Relaxed point defects in CrP (Pnma)

Each is one defect in a periodic cell, named by the atoms that it adds and removes. Nearby atoms may have rearranged, and its site needn't be the most stable one. Unless it was free, the lattice is the bulk crystal's, which may come from another functional.

One interstitial He atom (Cr32HeP32), relaxed in PBEsol with the lattice free:
65
Lattice="5.2884 6.0725 5.9008 5.2859 6.0725 -5.8985 -5.2859 6.0725 5.8985" pbc="T T T"
Cr 5.318 6.786 -4.757
P 4.336 5.299 -3.302
P 4.335 8.342 -3.315
Cr 2.617 5.376 -1.832
Cr 2.61 8.355 -1.817
Cr 5.252 8.35 -1.106
He 1.578 3.795 -0.641
P 3.617 6.841 -0.36
P 3.614 9.868 -0.37
P 1.69 8.37 0.394
P 6.975 8.352 0.393
P 1.69 11.366 0.394
P 6.975 11.384 0.393
P 1.667 2.161 0.46
P 1.667 5.43 0.46
Cr 5.346 6.828 1.13
Cr 0.032 6.878 1.142
Cr 0.051 9.868 1.135
Cr 5.337 9.868 1.122
Cr 5.346 12.907 1.13
Cr 0.055 3.795 1.155
Cr 2.684 3.795 1.826
Cr 7.989 9.868 1.841
Cr 7.989 12.89 1.849
Cr 2.707 6.871 1.864
Cr 2.705 9.868 1.853
Cr 2.707 12.865 1.864
P -0.951 5.322 2.584
P 4.325 5.313 2.577
P -0.95 8.364 2.596
P 4.344 8.35 2.585
P 4.344 11.385 2.585
P 4.325 14.423 2.577
P 0.972 3.795 3.346
P 0.976 6.835 3.347
P 6.22 9.868 3.273
P 0.976 12.901 3.347
P 6.255 12.93 3.334
P 0.98 9.868 3.351
Cr -2.676 5.308 4.081
Cr 2.602 5.303 4.078
Cr -2.669 8.287 4.066
Cr 2.615 8.352 4.089
Cr 2.615 11.384 4.089
Cr 2.602 14.433 4.078
Cr -0.034 5.313 4.793
Cr -0.021 8.337 4.8
Cr 5.229 8.27 4.788
Cr -0.021 11.399 4.8
Cr 5.229 11.466 4.788
Cr 5.246 14.427 4.794
P -1.668 6.822 5.539
P 3.601 6.809 5.536
P -1.598 9.868 5.521
P 3.648 9.868 5.532
P 3.601 12.927 5.536
P 3.613 15.94 5.533
P 1.702 8.35 6.299
P 1.702 11.386 6.299
Cr 0.07 9.868 7.041
Cr 2.708 9.868 7.749
Cr 2.703 12.918 7.747
P 0.974 9.868 9.245
P 0.969 12.879 9.233
Cr -0.04 11.381 10.693
